Relaxed structures from a DFT study of the etch step (*N)2GeF2 + HF(g) + H2O(g) → (*N)GeF3···*NH + H2O(g) (HF adding across the Ge-N back bond, with H2O as the proton's relay; once the site has reacted with 1 HF; Ge in place of the reacting Si atom; the site also has a dative bond to *NH2) on β-Si3N4(0001) with 6.0 NH2 and 6.0 NH per nm²

They can include metastable forms, forms that only their symmetry keeps from distorting, and reference structures, such as a clean host or a free molecule. Many lattices were held, and may come from another functional. Learned potentials proposed many of the starting structures, and made any amorphous part.

A slab (3 F, 1 Ge, 47 H, 68 N, 1 O and 44 Si atoms), relaxed in r2SCAN+rVV10 with the first 60 atoms held:
164
Lattice="13.1581 0 0 -6.5791 11.3953 0 0 0 25" pbc="T T F"
H 10.907 0.976 6
H 6.859 1.361 6
H 1.971 1.461 6
H 4.328 4.775 6
H 0.28 5.159 6
H 8.55 5.26 6
H -2.251 8.573 6
H 6.859 8.958 6
H 1.971 9.058 6
H 4.546 1.866 6.36
H -0.657 2.727 6.36
H 9.269 3.005 6.359
H -2.033 5.664 6.36
H 5.922 6.525 6.36
H 2.689 6.803 6.359
H 4.546 9.463 6.36
H -0.657 10.323 6.36
H -3.89 10.602 6.359
N 8.772 0 7.197
Si 10.487 0.212 7.197
Si 7.731 1.379 7.197
Si 1.52 2.207 7.197
N -0.203 2.392 7.197
N 4.609 2.426 7.197
N 8.752 2.779 7.197
N 2.193 3.798 7.197
Si 3.908 4.011 7.197
Si 1.152 5.177 7.197
Si 8.099 6.006 7.197
N -1.97 6.225 7.197
N 6.376 6.191 7.197
N 2.173 6.577 7.197
N -4.386 7.597 7.197
Si -2.672 7.809 7.197
Si 7.731 8.975 7.197
Si 1.52 9.804 7.197
N -0.203 9.989 7.197
N 4.609 10.023 7.197
N -4.406 10.375 7.197
N 4.386 0 8.649
N 10.985 1.02 8.649
N 1.97 1.372 8.649
N 6.783 1.406 8.649
Si 5.059 1.591 8.649
Si -1.152 2.42 8.649
Si 9.251 3.586 8.649
N -2.193 3.799 8.649
N 4.406 4.818 8.649
N 0.203 5.205 8.649
N 8.549 5.171 8.649
Si -1.52 5.389 8.649
Si 5.427 6.218 8.649
Si 2.672 7.384 8.649
N 4.386 7.597 8.649
N -2.173 8.617 8.649
N 1.97 8.969 8.649
N 6.782 9.003 8.649
Si 5.059 9.188 8.649
Si -1.152 10.017 8.649
Si -3.908 11.183 8.649
Si 10.501 0.195 10.105
Si 7.746 1.378 10.094
Si 1.508 2.195 10.126
N -0.223 2.409 10.105
N 4.623 2.423 10.086
N 8.756 2.788 10.09
Si 3.91 4.003 10.106
Si 1.157 5.181 10.106
Si 8.075 6.012 10.097
N -1.947 6.23 10.084
N 6.351 6.186 10.096
N 2.173 6.587 10.094
N 8.772 7.592 10.114
Si -2.668 7.808 10.102
Si 7.739 8.979 10.098
Si 1.507 9.801 10.103
N -0.215 9.988 10.091
N 4.627 10.013 10.095
N -4.379 10.368 10.091
N 2.206 11.39 10.124
N 2.189 3.787 10.154
N 6.815 1.401 11.542
Si 5.102 1.603 11.539
Si -1.24 2.454 11.497
Si 9.206 3.624 11.542
Si -1.51 5.414 11.543
N -2.18 8.615 11.55
N 6.8 8.998 11.547
N 4.409 0.019 11.63
N 11.001 1.006 11.572
N 1.925 1.315 11.562
N 10.921 3.84 11.597
N 4.366 4.822 11.56
N 0.215 5.181 11.569
N 8.503 5.187 11.551
Si 5.403 6.206 11.558
Si 2.67 7.399 11.553
N 4.384 7.603 11.642
N 1.952 8.969 11.555
Si 5.088 9.182 11.553
Si -1.159 10.008 11.556
Si -3.878 11.164 11.552
N 4.663 2.518 12.9
N 8.73 2.737 12.921
N 6.404 6.212 12.943
N -2.034 6.275 12.911
N 2.189 6.505 12.931
N -0.152 10.008 12.935
N 4.585 10.05 12.932
N -4.366 10.295 12.93
Si 10.471 0.201 13.04
Si 7.723 1.361 13.015
N -0.335 2.584 13.013
Si 3.899 4.027 13.039
Si 1.151 5.164 13.042
Si 8.099 6.023 13.016
Si -2.701 7.848 13.032
Si 7.724 8.972 13.021
Si 1.541 9.801 13.021
N 8.756 7.603 13.141
N 8.77 0.002 13.155
Ge 1.526 1.995 13.221
N 2.172 3.769 13.324
H -0.447 3.524 13.435
H 4.364 1.883 13.636
H -2.418 5.642 13.612
H 2.93 6.492 13.633
H 6.064 6.894 13.623
H 4.224 9.414 13.643
H -0.511 10.651 13.64
H -0.892 2.004 13.679
H 9.305 2.97 13.721
H -4.175 10.788 13.795
F 0.666 0.771 14.271
N 6.756 1.298 14.441
F 2.882 1.373 14.352
N 4.34 4.931 14.44
N 0.08 5.146 14.383
N 8.659 5.2 14.433
N 6.747 8.915 14.438
N 2.114 8.983 14.422
N 11.017 0.977 14.473
H -0.606 5.884 14.465
N -2.176 8.5 14.529
H 5.314 5.173 14.555
H 1.783 8.049 14.621
H -1.195 8.746 14.57
H 6.175 9.726 14.63
H 6.138 2.066 14.659
H 8.153 4.38 14.736
H 11.877 0.71 14.935
H -2.719 9.256 14.923
H 10.395 1.446 15.112
H 8.838 5.816 15.217
H 7.213 0.934 15.266
H 2.068 3.543 15.254
H 3.918 4.65 15.316
H 0.372 4.803 15.286
H 7.261 8.641 15.266
H 2.185 9.541 15.262
H 2.359 2.296 16.048
O 1.954 3.171 16.162
F -0.533 2.722 16.44
H 0.42 2.857 16.384

A slab (3 F, 1 Ge, 47 H, 68 N, 1 O and 44 Si atoms), relaxed in r2SCAN+rVV10 with the first 60 atoms held:
164
Lattice="13.1581 0 0 -6.5791 11.3953 0 0 0 25" pbc="T T F"
H 10.907 0.976 6
H 6.859 1.361 6
H 1.971 1.461 6
H 4.328 4.775 6
H 0.28 5.159 6
H 8.55 5.26 6
H -2.251 8.573 6
H 6.859 8.958 6
H 1.971 9.058 6
H 4.546 1.866 6.36
H -0.657 2.727 6.36
H 9.269 3.005 6.359
H -2.033 5.664 6.36
H 5.922 6.525 6.36
H 2.689 6.803 6.359
H 4.546 9.463 6.36
H -0.657 10.323 6.36
H -3.89 10.602 6.359
N 8.772 0 7.197
Si 10.487 0.212 7.197
Si 7.731 1.379 7.197
Si 1.52 2.207 7.197
N -0.203 2.392 7.197
N 4.609 2.426 7.197
N 8.752 2.779 7.197
N 2.193 3.798 7.197
Si 3.908 4.011 7.197
Si 1.152 5.177 7.197
Si 8.099 6.006 7.197
N -1.97 6.225 7.197
N 6.376 6.191 7.197
N 2.173 6.577 7.197
N -4.386 7.597 7.197
Si -2.672 7.809 7.197
Si 7.731 8.975 7.197
Si 1.52 9.804 7.197
N -0.203 9.989 7.197
N 4.609 10.023 7.197
N -4.406 10.375 7.197
N 4.386 0 8.649
N 10.985 1.02 8.649
N 1.97 1.372 8.649
N 6.783 1.406 8.649
Si 5.059 1.591 8.649
Si -1.152 2.42 8.649
Si 9.251 3.586 8.649
N -2.193 3.799 8.649
N 4.406 4.818 8.649
N 0.203 5.205 8.649
N 8.549 5.171 8.649
Si -1.52 5.389 8.649
Si 5.427 6.218 8.649
Si 2.672 7.384 8.649
N 4.386 7.597 8.649
N -2.173 8.617 8.649
N 1.97 8.969 8.649
N 6.782 9.003 8.649
Si 5.059 9.188 8.649
Si -1.152 10.017 8.649
Si -3.908 11.183 8.649
Si 10.497 0.191 10.102
Si 7.742 1.379 10.094
N -0.225 2.409 10.104
N 4.624 2.421 10.087
N 8.754 2.785 10.085
Si 3.912 3.995 10.1
Si 1.163 5.174 10.1
Si 8.08 6.015 10.095
N -1.952 6.226 10.081
N 6.356 6.191 10.09
N 2.177 6.583 10.092
N -4.384 7.596 10.115
Si -2.666 7.808 10.101
Si 7.743 8.988 10.098
Si 1.502 9.804 10.1
N -0.216 9.99 10.09
N 4.628 10.011 10.095
N -4.381 10.378 10.093
N 2.201 11.39 10.123
Si 1.507 2.173 10.165
N 2.192 3.78 10.184
N 6.81 1.411 11.543
Si 5.094 1.589 11.537
Si -1.253 2.446 11.483
Si 9.202 3.618 11.536
N 4.389 4.819 11.548
N 8.497 5.178 11.546
Si -1.521 5.41 11.538
Si 2.676 7.412 11.541
N -2.161 8.596 11.547
N 6.806 9 11.549
N 4.403 0.016 11.617
N 10.992 0.999 11.569
N 1.891 1.323 11.627
N 10.914 3.837 11.58
N 0.213 5.179 11.56
Si 5.415 6.217 11.551
N 4.388 7.603 11.635
N 1.948 8.972 11.551
Si 5.095 9.184 11.555
Si -1.168 10.005 11.552
Si -3.894 11.18 11.567
N 4.63 2.483 12.91
N 8.738 2.728 12.916
N 6.406 6.213 12.94
N -2.012 6.269 12.915
N 2.184 6.53 12.921
N -0.158 10.014 12.93
N 4.56 10.035 12.929
N -4.271 10.209 12.91
Si 10.468 0.192 13.032
Si 7.72 1.359 13.014
N -0.392 2.593 13.009
Si 3.969 4.031 13.017
Si 1.124 5.222 13.022
Si 8.102 6.001 13.018
Si -2.695 7.841 13.032
Si 7.747 8.951 13.014
Si 1.532 9.801 13.019
N 8.766 7.571 13.143
N 8.766 -0.001 13.164
Ge 1.355 1.86 13.398
H -0.449 3.549 13.387
N 2.192 3.789 13.351
H 4.223 1.85 13.599
H -2.381 5.64 13.627
H 2.923 6.496 13.626
H 6.078 6.908 13.614
H 4.198 9.397 13.637
H -0.514 10.662 13.632
H -1.004 2.087 13.69
H 9.355 2.916 13.698
F 0.418 0.374 13.846
H -4.106 10.719 13.771
F 2.79 1.18 14.29
N 6.749 1.296 14.435
H 2.213 3.828 14.379
N 4.342 4.929 14.431
N 0.129 5.153 14.407
N 8.655 5.166 14.429
N 6.754 8.891 14.422
N 2.095 8.98 14.426
N 10.986 1.01 14.471
N -2.155 8.474 14.536
H 6.083 2.029 14.626
H 5.304 5.208 14.553
H -0.532 5.89 14.597
H 1.766 8.045 14.62
H -1.174 8.727 14.555
H 6.212 9.725 14.604
H 8.169 4.323 14.704
H 11.847 0.694 14.904
H -2.689 9.24 14.926
H 10.284 1.232 15.162
F 0.89 2.461 15.167
H 0.393 4.613 15.22
H 8.797 5.774 15.226
H 7.203 0.955 15.27
H 3.925 4.596 15.299
H 7.265 8.618 15.253
H 2.122 9.539 15.268
H 2.036 2.992 16.237
O 2.683 3.616 16.636
H 3.196 3.088 17.253

A slab (3 F, 1 Ge, 47 H, 68 N, 1 O and 44 Si atoms), relaxed in r2SCAN+rVV10 with the first 60 atoms held:
164
Lattice="13.1581 0 0 -6.5791 11.3953 0 0 0 25" pbc="T T F"
H 10.907 0.976 6
H 6.859 1.361 6
H 1.971 1.461 6
H 4.328 4.775 6
H 0.28 5.159 6
H 8.55 5.26 6
H -2.251 8.573 6
H 6.859 8.958 6
H 1.971 9.058 6
H 4.546 1.866 6.36
H -0.657 2.727 6.36
H 9.269 3.005 6.359
H -2.033 5.664 6.36
H 5.922 6.525 6.36
H 2.689 6.803 6.359
H 4.546 9.463 6.36
H -0.657 10.323 6.36
H -3.89 10.602 6.359
N 8.772 0 7.197
Si 10.487 0.212 7.197
Si 7.731 1.379 7.197
Si 1.52 2.207 7.197
N -0.203 2.392 7.197
N 4.609 2.426 7.197
N 8.752 2.779 7.197
N 2.193 3.798 7.197
Si 3.908 4.011 7.197
Si 1.152 5.177 7.197
Si 8.099 6.006 7.197
N -1.97 6.225 7.197
N 6.376 6.191 7.197
N 2.173 6.577 7.197
N -4.386 7.597 7.197
Si -2.672 7.809 7.197
Si 7.731 8.975 7.197
Si 1.52 9.804 7.197
N -0.203 9.989 7.197
N 4.609 10.023 7.197
N -4.406 10.375 7.197
N 4.386 0 8.649
N 10.985 1.02 8.649
N 1.97 1.372 8.649
N 6.783 1.406 8.649
Si 5.059 1.591 8.649
Si -1.152 2.42 8.649
Si 9.251 3.586 8.649
N -2.193 3.799 8.649
N 4.406 4.818 8.649
N 0.203 5.205 8.649
N 8.549 5.171 8.649
Si -1.52 5.389 8.649
Si 5.427 6.218 8.649
Si 2.672 7.384 8.649
N 4.386 7.597 8.649
N -2.173 8.617 8.649
N 1.97 8.969 8.649
N 6.782 9.003 8.649
Si 5.059 9.188 8.649
Si -1.152 10.017 8.649
Si -3.908 11.183 8.649
Si 10.491 0.193 10.094
Si 7.74 1.38 10.099
Si 1.514 2.195 10.129
N -0.219 2.402 10.098
N 4.626 2.418 10.092
N 8.767 2.783 10.091
N 2.196 3.789 10.128
Si 3.915 3.999 10.103
Si 1.165 5.175 10.099
Si 8.083 6.012 10.097
N -1.949 6.223 10.091
N 6.359 6.194 10.093
N 2.174 6.59 10.097
N -4.386 7.595 10.115
Si -2.668 7.805 10.104
Si 7.74 8.983 10.097
Si 1.5 9.807 10.098
N -0.222 9.987 10.099
N 4.62 10.01 10.096
N -4.396 10.383 10.098
N 2.199 11.391 10.113
Si 5.098 1.587 11.544
Si -1.215 2.423 11.497
Si 9.24 3.615 11.537
N 4.396 4.826 11.547
N 8.528 5.179 11.548
Si -1.491 5.406 11.548
Si 2.658 7.413 11.548
N 6.785 8.974 11.54
N 4.382 0.01 11.641
N 10.991 0.995 11.561
N 1.918 1.355 11.577
N 6.813 1.388 11.55
N -2.198 3.823 11.615
N 0.228 5.179 11.561
Si 5.414 6.212 11.552
N -2.188 8.604 11.558
N 1.95 8.985 11.553
Si 5.078 9.177 11.552
Si -1.184 10.007 11.556
Si -3.921 11.195 11.571
N 4.377 7.6 11.655
N 4.669 2.51 12.907
N 8.773 2.721 12.903
N 6.411 6.193 12.943
N -1.991 6.266 12.93
N 2.131 6.572 12.943
N -0.179 9.998 12.939
N 4.571 10.043 12.943
N -4.454 10.289 12.918
Si 10.441 0.195 13.01
Si 7.731 1.378 13.037
N -0.291 2.435 13.009
Si 3.943 4.035 13.023
Si 1.16 5.178 13.03
Si 8.109 5.997 13.017
Si -2.689 7.826 13.042
Si 7.71 8.924 13.008
Si 1.509 9.805 13.017
N 8.766 7.576 13.141
N 2.171 11.386 13.136
N 2.243 3.856 13.191
Ge 1.611 2.154 13.27
H -0.429 3.342 13.497
H -2.341 5.629 13.643
H 6.094 6.886 13.624
H 4.155 9.399 13.617
H -0.818 1.797 13.672
H 4.423 1.886 13.67
H 2.781 6.72 13.706
H -0.632 10.451 13.727
H 9.164 3.099 13.757
H -4.065 10.652 13.779
F 2.804 1.069 14.062
N 11.07 0.962 14.441
N 0.145 5.025 14.406
N 8.642 5.169 14.446
N 6.722 8.825 14.423
N 6.946 1.556 14.543
N -2.186 8.477 14.544
N 2.063 9.009 14.454
H 6.263 2.302 14.585
N 4.443 4.68 14.556
H 5.374 5.08 14.588
H 6.069 9.577 14.589
H -0.529 5.733 14.654
H 1.616 8.135 14.698
H -1.189 8.599 14.658
H 8.078 4.405 14.799
H 10.462 1.575 14.968
H -2.65 9.275 14.958
H 11.573 0.362 15.082
H 6.579 0.77 15.065
F 1.045 2.23 15.062
H 3.797 5.279 15.054
H 0.511 4.508 15.195
H 8.866 5.803 15.205
H 7.236 8.596 15.265
H 2.081 9.626 15.258
H 4.026 3.077 15.799
F 4.733 0.105 15.851
H 4.311 0.979 16.027
H 2.751 2.224 15.964
O 3.66 2.324 16.309

A slab (3 F, 1 Ge, 47 H, 68 N, 1 O and 44 Si atoms), relaxed in r2SCAN+rVV10 with the first 60 atoms held:
164
Lattice="13.1581 0 0 -6.5791 11.3953 0 0 0 25" pbc="T T F"
H 10.907 0.976 6
H 6.859 1.361 6
H 1.971 1.461 6
H 4.328 4.775 6
H 0.28 5.159 6
H 8.55 5.26 6
H -2.251 8.573 6
H 6.859 8.958 6
H 1.971 9.058 6
H 4.546 1.866 6.36
H -0.657 2.727 6.36
H 9.269 3.005 6.359
H -2.033 5.664 6.36
H 5.922 6.525 6.36
H 2.689 6.803 6.359
H 4.546 9.463 6.36
H -0.657 10.323 6.36
H -3.89 10.602 6.359
N 8.772 0 7.197
Si 10.487 0.212 7.197
Si 7.731 1.379 7.197
Si 1.52 2.207 7.197
N -0.203 2.392 7.197
N 4.609 2.426 7.197
N 8.752 2.779 7.197
N 2.193 3.798 7.197
Si 3.908 4.011 7.197
Si 1.152 5.177 7.197
Si 8.099 6.006 7.197
N -1.97 6.225 7.197
N 6.376 6.191 7.197
N 2.173 6.577 7.197
N -4.386 7.597 7.197
Si -2.672 7.809 7.197
Si 7.731 8.975 7.197
Si 1.52 9.804 7.197
N -0.203 9.989 7.197
N 4.609 10.023 7.197
N -4.406 10.375 7.197
N 4.386 0 8.649
N 10.985 1.02 8.649
N 1.97 1.372 8.649
N 6.783 1.406 8.649
Si 5.059 1.591 8.649
Si -1.152 2.42 8.649
Si 9.251 3.586 8.649
N -2.193 3.799 8.649
N 4.406 4.818 8.649
N 0.203 5.205 8.649
N 8.549 5.171 8.649
Si -1.52 5.389 8.649
Si 5.427 6.218 8.649
Si 2.672 7.384 8.649
N 4.386 7.597 8.649
N -2.173 8.617 8.649
N 1.97 8.969 8.649
N 6.782 9.003 8.649
Si 5.059 9.188 8.649
Si -1.152 10.017 8.649
Si -3.908 11.183 8.649
Si 10.491 0.193 10.095
Si 7.74 1.376 10.098
Si 1.513 2.197 10.128
N -0.218 2.406 10.092
N 4.624 2.421 10.092
N 8.76 2.785 10.094
N 2.195 3.79 10.149
Si 3.915 4.003 10.104
Si 1.162 5.179 10.105
Si 8.084 6.014 10.096
N -1.941 6.227 10.091
N 6.36 6.193 10.087
N 2.172 6.589 10.095
N -4.382 7.596 10.119
Si -2.664 7.808 10.105
Si 7.741 8.983 10.098
Si 1.501 9.8 10.101
N -0.221 9.987 10.095
N 4.624 10.013 10.094
N -4.388 10.38 10.098
N 2.199 11.387 10.117
N 6.81 1.385 11.545
Si -1.226 2.437 11.482
Si 9.222 3.616 11.544
N 4.382 4.838 11.543
N 8.527 5.188 11.549
Si -1.497 5.403 11.548
Si 5.412 6.222 11.543
N 6.793 8.991 11.544
N 4.394 0.018 11.649
N 10.99 1.004 11.556
N 1.931 1.345 11.572
Si 5.097 1.604 11.553
N 10.941 3.828 11.607
N 0.227 5.168 11.575
Si 2.664 7.4 11.555
N 4.38 7.607 11.643
N -2.178 8.613 11.558
N 1.946 8.969 11.554
Si 5.082 9.184 11.552
Si -1.168 10.014 11.561
Si -3.902 11.187 11.566
N 4.706 2.549 12.914
N 8.741 2.73 12.92
N 6.426 6.235 12.915
N -2.01 6.266 12.921
N 2.178 6.524 12.944
N -0.164 10.006 12.945
N 4.581 10.052 12.939
N -4.465 10.332 12.934
Si 10.452 0.203 13.013
Si 7.713 1.369 13.029
N -0.288 2.479 12.967
Si 3.954 4.065 13.035
Si 1.166 5.163 13.045
Si 8.113 6.024 13.009
Si -2.683 7.838 13.038
Si 7.711 8.952 13.019
Si 1.529 9.803 13.016
N 8.76 0 13.139
N -4.384 7.603 13.152
Ge 1.608 2.073 13.264
N 2.237 3.809 13.324
H -0.418 3.384 13.458
H -0.821 1.855 13.625
H -2.36 5.634 13.637
H 2.94 6.487 13.627
H 6.09 6.918 13.597
H 4.152 9.413 13.611
H -0.506 10.679 13.631
H 4.46 1.934 13.686
H 9.132 3.122 13.768
H -4.06 10.697 13.788
F 2.924 1.149 14.116
N 11.068 0.977 14.434
N 4.398 5.025 14.399
N 0.106 5.06 14.402
N 8.621 5.184 14.444
H 5.382 5.253 14.447
N 6.725 8.845 14.429
N 2.123 8.996 14.419
N 6.794 1.29 14.469
H -0.555 5.812 14.547
N -2.176 8.507 14.531
H 1.812 8.053 14.605
H -1.224 8.843 14.573
H 6.055 9.577 14.607
H 6.133 1.981 14.795
H 8.003 4.458 14.788
F 0.831 1.695 14.931
H 11.748 0.497 15.008
H 10.485 1.578 14.996
H -2.789 9.153 15.008
H 7.223 0.812 15.248
H 8.844 5.816 15.204
H 2.409 3.65 15.312
H 4.098 4.683 15.302
H 0.518 4.754 15.276
H 7.212 8.572 15.273
H 2.142 9.553 15.262
H 1.875 2.521 16.133
O 2.451 3.305 16.231
F 4.829 2.524 16.349
H 3.886 2.773 16.347

A slab (3 F, 1 Ge, 47 H, 68 N, 1 O and 44 Si atoms), relaxed in r2SCAN+rVV10 with the first 60 atoms held:
164
Lattice="13.1581 0 0 -6.5791 11.3953 0 0 0 25" pbc="T T F"
H 10.907 0.976 6
H 6.859 1.361 6
H 1.971 1.461 6
H 4.328 4.775 6
H 0.28 5.159 6
H 8.55 5.26 6
H -2.251 8.573 6
H 6.859 8.958 6
H 1.971 9.058 6
H 4.546 1.866 6.36
H -0.657 2.727 6.36
H 9.269 3.005 6.359
H -2.033 5.664 6.36
H 5.922 6.525 6.36
H 2.689 6.803 6.359
H 4.546 9.463 6.36
H -0.657 10.323 6.36
H -3.89 10.602 6.359
N 8.772 0 7.197
Si 10.487 0.212 7.197
Si 7.731 1.379 7.197
Si 1.52 2.207 7.197
N -0.203 2.392 7.197
N 4.609 2.426 7.197
N 8.752 2.779 7.197
N 2.193 3.798 7.197
Si 3.908 4.011 7.197
Si 1.152 5.177 7.197
Si 8.099 6.006 7.197
N -1.97 6.225 7.197
N 6.376 6.191 7.197
N 2.173 6.577 7.197
N -4.386 7.597 7.197
Si -2.672 7.809 7.197
Si 7.731 8.975 7.197
Si 1.52 9.804 7.197
N -0.203 9.989 7.197
N 4.609 10.023 7.197
N -4.406 10.375 7.197
N 4.386 0 8.649
N 10.985 1.02 8.649
N 1.97 1.372 8.649
N 6.783 1.406 8.649
Si 5.059 1.591 8.649
Si -1.152 2.42 8.649
Si 9.251 3.586 8.649
N -2.193 3.799 8.649
N 4.406 4.818 8.649
N 0.203 5.205 8.649
N 8.549 5.171 8.649
Si -1.52 5.389 8.649
Si 5.427 6.218 8.649
Si 2.672 7.384 8.649
N 4.386 7.597 8.649
N -2.173 8.617 8.649
N 1.97 8.969 8.649
N 6.782 9.003 8.649
Si 5.059 9.188 8.649
Si -1.152 10.017 8.649
Si -3.908 11.183 8.649
Si 10.487 0.193 10.092
Si 7.736 1.379 10.1
Si 1.518 2.197 10.13
N -0.216 2.401 10.095
N 4.625 2.421 10.097
N 8.763 2.783 10.096
N 2.197 3.79 10.127
Si 3.914 4.003 10.102
Si 1.164 5.175 10.099
Si 8.087 6.012 10.098
N -1.95 6.222 10.091
N 6.364 6.198 10.085
N 2.176 6.588 10.097
N -4.383 7.595 10.121
Si -2.665 7.806 10.105
Si 7.742 8.984 10.097
Si 1.499 9.803 10.098
N -0.223 9.986 10.097
N 4.621 10.013 10.095
N -4.389 10.38 10.098
N 2.196 11.389 10.114
N 6.804 1.385 11.548
Si -1.217 2.425 11.489
Si 9.23 3.609 11.549
N 4.399 4.84 11.539
Si -1.495 5.4 11.545
Si 5.421 6.226 11.54
N 1.951 8.975 11.55
N 6.791 8.989 11.543
N 10.985 1 11.555
N 1.933 1.351 11.574
Si 5.089 1.601 11.561
N 10.951 3.819 11.616
N 0.224 5.174 11.559
N 8.527 5.18 11.553
Si 2.665 7.406 11.55
N -2.18 8.607 11.558
Si 5.082 9.186 11.552
Si -1.174 10.011 11.561
Si -3.911 11.192 11.568
N 4.388 0.014 11.654
N 4.381 7.608 11.651
N 4.684 2.532 12.935
N 8.748 2.719 12.925
N 6.424 6.247 12.918
N -1.999 6.265 12.921
N 2.149 6.546 12.939
N -0.171 9.995 12.946
N 4.575 10.05 12.944
N -4.462 10.317 12.928
Si 10.444 0.203 13.005
Si 7.711 1.364 13.028
N -0.284 2.43 12.987
Si 3.946 4.062 13.019
Si 1.163 5.162 13.025
Si 8.11 6.013 13.013
Si -2.681 7.83 13.039
Si 7.716 8.941 13.012
Si 1.52 9.8 13.009
N 2.177 11.387 13.127
N 2.239 3.833 13.173
N -4.383 7.591 13.153
Ge 1.62 2.134 13.266
H -0.426 3.326 13.492
H -0.8 1.778 13.643
H 6.137 6.974 13.577
H 4.145 9.405 13.609
H -0.504 10.676 13.63
H 4.418 1.912 13.696
H -2.299 5.635 13.659
H 2.771 6.68 13.728
H 9.049 3.178 13.778
H -4.053 10.677 13.781
F 2.834 1.115 14.131
N 11.079 0.971 14.429
N 0.135 5.033 14.398
H 4.807 5.779 14.406
N 6.721 8.833 14.421
N 2.098 9 14.434
N 6.797 1.259 14.467
N 4.39 4.865 14.506
N 8.601 5.165 14.451
N -2.182 8.501 14.534
H -0.494 5.79 14.626
H -1.238 8.862 14.575
H 6.062 9.579 14.589
H 1.659 8.126 14.691
H 6.13 1.933 14.814
H 7.928 4.505 14.825
H 10.539 1.676 14.912
F 0.956 2.168 15.036
H 5.072 4.31 15.021
H -2.809 9.122 15.025
H 11.563 0.388 15.098
H 7.255 0.798 15.242
H 0.534 4.601 15.221
H 8.882 5.795 15.194
H 2.149 9.61 15.241
H 7.213 8.578 15.268
H 3.068 4.189 15.738
H 2.149 2.936 15.966
F 5.055 2.595 16.345
H 4.098 2.884 16.446
O 2.807 3.517 16.41

A slab (3 F, 1 Ge, 47 H, 68 N, 1 O and 44 Si atoms), relaxed in r2SCAN+rVV10 with the first 60 atoms held:
164
Lattice="13.1581 0 0 -6.5791 11.3953 0 0 0 25" pbc="T T F"
H 10.907 0.976 6
H 6.859 1.361 6
H 1.971 1.461 6
H 4.328 4.775 6
H 0.28 5.159 6
H 8.55 5.26 6
H -2.251 8.573 6
H 6.859 8.958 6
H 1.971 9.058 6
H 4.546 1.866 6.36
H -0.657 2.727 6.36
H 9.269 3.005 6.359
H -2.033 5.664 6.36
H 5.922 6.525 6.36
H 2.689 6.803 6.359
H 4.546 9.463 6.36
H -0.657 10.323 6.36
H -3.89 10.602 6.359
N 8.772 0 7.197
Si 10.487 0.212 7.197
Si 7.731 1.379 7.197
Si 1.52 2.207 7.197
N -0.203 2.392 7.197
N 4.609 2.426 7.197
N 8.752 2.779 7.197
N 2.193 3.798 7.197
Si 3.908 4.011 7.197
Si 1.152 5.177 7.197
Si 8.099 6.006 7.197
N -1.97 6.225 7.197
N 6.376 6.191 7.197
N 2.173 6.577 7.197
N -4.386 7.597 7.197
Si -2.672 7.809 7.197
Si 7.731 8.975 7.197
Si 1.52 9.804 7.197
N -0.203 9.989 7.197
N 4.609 10.023 7.197
N -4.406 10.375 7.197
N 4.386 0 8.649
N 10.985 1.02 8.649
N 1.97 1.372 8.649
N 6.783 1.406 8.649
Si 5.059 1.591 8.649
Si -1.152 2.42 8.649
Si 9.251 3.586 8.649
N -2.193 3.799 8.649
N 4.406 4.818 8.649
N 0.203 5.205 8.649
N 8.549 5.171 8.649
Si -1.52 5.389 8.649
Si 5.427 6.218 8.649
Si 2.672 7.384 8.649
N 4.386 7.597 8.649
N -2.173 8.617 8.649
N 1.97 8.969 8.649
N 6.782 9.003 8.649
Si 5.059 9.188 8.649
Si -1.152 10.017 8.649
Si -3.908 11.183 8.649
Si 10.499 0.193 10.1
Si 7.747 1.375 10.092
Si 1.51 2.196 10.129
N -0.221 2.406 10.099
N 4.623 2.423 10.088
N 8.757 2.787 10.091
N 2.19 3.786 10.141
Si 3.91 4.005 10.105
Si 1.159 5.178 10.105
Si 8.078 6.014 10.095
N -1.945 6.229 10.088
N 6.355 6.19 10.093
N 2.171 6.588 10.094
N -4.384 7.595 10.117
Si -2.667 7.809 10.104
Si 7.74 8.98 10.099
Si 1.505 9.799 10.103
N -0.218 9.988 10.095
N 4.628 10.012 10.096
N -4.382 10.373 10.097
N 2.206 11.386 10.122
N 6.817 1.384 11.539
Si 5.105 1.609 11.542
Si -1.234 2.452 11.489
Si 9.212 3.624 11.54
N 4.367 4.832 11.548
N 8.514 5.19 11.55
Si -1.502 5.411 11.546
N 6.799 8.994 11.548
N 4.401 0.022 11.648
N 10.998 1.005 11.566
N 1.922 1.325 11.573
N 10.927 3.837 11.602
N 0.218 5.173 11.568
Si 5.406 6.207 11.554
Si 2.667 7.394 11.555
N 4.383 7.602 11.645
N -2.184 8.616 11.556
N 1.95 8.967 11.556
Si 5.087 9.177 11.551
Si -1.165 10.013 11.559
Si -3.891 11.175 11.561
N 4.73 2.557 12.9
N 8.733 2.734 12.917
N 6.41 6.204 12.936
N -2.011 6.271 12.923
N 2.179 6.51 12.937
N -0.158 10.007 12.941
N 4.587 10.048 12.934
N -4.435 10.331 12.94
Si 10.462 0.197 13.02
Si 7.723 1.362 13.011
N -0.31 2.542 12.985
Si 3.923 4.046 13.041
Si 1.164 5.148 13.038
Si 8.103 6.023 13.014
Si -2.691 7.837 13.037
Si 7.715 8.962 13.025
Si 1.534 9.796 13.019
N 8.764 7.604 13.15
Ge 1.58 2.048 13.244
N 2.186 11.392 13.155
N 2.208 3.775 13.262
H -0.417 3.466 13.45
H -0.854 1.953 13.648
H -2.376 5.64 13.634
H 2.932 6.483 13.627
H 6.052 6.854 13.636
H 4.188 9.411 13.625
H -0.515 10.656 13.64
H 4.475 1.928 13.654
H 9.279 2.995 13.729
H -4.09 10.736 13.803
F 2.991 1.259 14.218
N 4.316 4.939 14.449
N 0.126 5.055 14.41
N 8.653 5.193 14.435
N 6.735 8.88 14.44
N 2.116 8.985 14.423
N 11.016 0.981 14.46
N 6.779 1.302 14.454
H -0.535 5.808 14.55
N -2.179 8.502 14.532
H 1.808 8.041 14.611
H -1.205 8.775 14.577
H 6.104 9.647 14.621
F 0.746 1.159 14.65
H 6.198 2.087 14.707
H 8.116 4.392 14.737
H 5.27 5.169 14.673
H 11.825 0.614 14.944
H -2.747 9.221 14.957
H 10.336 1.343 15.111
H 8.824 5.814 15.217
H 7.24 0.899 15.258
H 0.634 4.844 15.267
H 3.723 4.815 15.262
H 7.237 8.613 15.277
H 2.149 9.54 15.267
H 2.809 1.787 15.883
H 1.432 1.744 16.436
F 2.188 4.529 16.612
O 2.312 2.071 16.677
H 2.247 3.544 16.67
